Relaxed structures: Pm-3m CoAl(110) on Pnma Bi2S3(100)

4 cells of CoAl(110) on 1 of Bi2S3(100), with [1-10] along [010]; the film is strained by +0.1% and −1.5% in the plane and +0.5% along its normal. The learned potential PET-MAD placed the film on the substrate, for up to three pairs of terminations. DFT then relaxed up to 6 Å on each side of the interface, with the rest of the substrate held and the rest of the film rigid, and the same atoms of each slab alone.

The interface (24 Al, 16 Bi, 24 Co and 24 S atoms), relaxed in r2SCAN+rVV10:
88
Lattice="3.9862 0 0 0 11.1017 0 0 0 48" pbc="T T F"
S 0.989 2.112 7.038
Bi 2.981 0.486 7.797
S 2.98 5.05 7.996
S 0.99 9.658 9.017
Bi 0.987 3.841 9.21
Bi 2.984 7.551 9.785
S 2.982 1.465 10.141
S 0.989 6.193 10.966
Bi 0.99 10.809 11.371
S 2.984 9.006 12.016
S 0.997 3.408 12.83
Bi 2.99 5.189 13.443
S 2.99 0.631 13.88
S 0.997 6.979 14.711
Bi 0.997 1.936 15.103
Bi 2.99 9.166 15.434
S 2.99 4.123 15.825
S 0.997 10.471 16.657
Bi 0.997 5.913 17.094
S 2.99 7.694 17.707
S 0.997 2.143 18.52
Bi 2.99 0.362 19.133
S 2.99 4.92 19.57
S 0.997 9.674 20.401
Bi 0.997 3.615 20.792
Bi 2.99 7.487 21.124
S 2.99 1.428 21.515
S 0.997 6.182 22.347
Bi 0.997 10.739 22.783
S 2.99 8.958 23.396
S 1.282 3.575 24.269
Bi 3.482 5.616 24.912
S 3.316 0.56 25.383
S 1.249 7.236 26.061
Bi 1.295 2.113 26.383
Bi 3.401 9.44 27.082
S 3.343 4.067 27.211
Bi 1.358 5.412 28.636
S 1.361 10.649 28.61
S 3.109 7.612 29.203
Al 3.464 3.46 30.844
Co 1.473 10.45 30.84
Al 3.468 0.748 30.87
Co 1.506 7.609 30.902
Co 1.476 2.118 31.016
Co 1.47 4.79 31.042
Al 3.49 9.101 30.959
Al 3.478 6.137 31.054
Al 1.486 0.69 32.901
Al 1.494 6.233 32.947
Co 3.498 7.637 32.938
Al 1.494 9.029 32.884
Co 3.479 10.422 32.931
Co 3.481 2.073 32.962
Al 1.489 3.439 32.976
Co 3.483 4.815 32.998
Al 3.488 0.684 34.94
Co 1.495 2.061 34.946
Al 3.492 6.238 34.946
Co 1.503 7.635 34.927
Al 3.492 9.02 34.933
Co 1.496 10.399 34.921
Al 3.488 3.451 34.964
Co 1.496 4.849 34.953
Al 1.498 0.685 36.949
Co 3.492 2.073 36.938
Al 1.498 3.46 36.949
Co 3.492 4.848 36.938
Al 1.498 6.236 36.949
Co 3.492 7.623 36.938
Al 1.498 9.011 36.949
Co 3.492 10.399 36.938
Al 3.492 0.685 38.946
Co 1.499 2.072 38.904
Al 3.492 3.461 38.946
Co 1.499 4.848 38.904
Al 3.492 6.236 38.946
Co 1.499 7.623 38.904
Al 3.492 9.011 38.946
Co 1.499 10.399 38.904
Co 3.491 2.072 40.844
Co 3.491 4.847 40.844
Co 3.491 7.623 40.844
Co 3.491 10.398 40.844
Al 1.498 0.687 41.014
Al 1.498 3.462 41.014
Al 1.498 6.237 41.014
Al 1.498 9.013 41.014

The strained slab of Pm-3m CoAl(110) alone (24 Al and 24 Co atoms), relaxed in r2SCAN+rVV10:
48
Lattice="3.9862 0 0 0 11.1017 0 0 0 24" pbc="T T F"
Al 3.51 0.691 6.884
Al 3.51 3.466 6.884
Al 3.51 6.242 6.884
Al 3.51 9.017 6.884
Co 1.517 2.079 7.081
Co 1.517 4.854 7.081
Co 1.517 7.63 7.081
Co 1.517 10.405 7.081
Al 1.517 0.691 8.987
Co 3.51 2.079 9.011
Al 1.517 3.466 8.987
Co 3.51 4.854 9.011
Al 1.517 6.242 8.987
Co 3.51 7.629 9.011
Al 1.517 9.017 8.987
Co 3.51 10.405 9.011
Al 3.51 0.691 10.987
Co 1.517 2.079 11
Al 3.51 3.466 10.987
Co 1.517 4.854 11
Al 3.51 6.242 10.987
Co 1.517 7.63 11
Al 3.51 9.017 10.987
Co 1.517 10.405 11
Al 1.517 0.691 13.001
Co 3.511 2.079 12.989
Al 1.517 3.466 13.001
Co 3.511 4.854 12.989
Al 1.517 6.242 13.001
Co 3.511 7.629 12.989
Al 1.517 9.017 13.001
Co 3.511 10.405 12.989
Al 3.51 0.691 14.997
Co 1.517 2.078 14.956
Al 3.51 3.466 14.997
Co 1.517 4.854 14.956
Al 3.51 6.242 14.997
Co 1.517 7.629 14.956
Al 3.51 9.017 14.997
Co 1.517 10.405 14.956
Co 3.51 2.078 16.896
Co 3.51 4.853 16.896
Co 3.51 7.629 16.896
Co 3.51 10.404 16.896
Al 1.517 0.693 17.066
Al 1.517 3.468 17.066
Al 1.517 6.243 17.066
Al 1.517 9.019 17.066
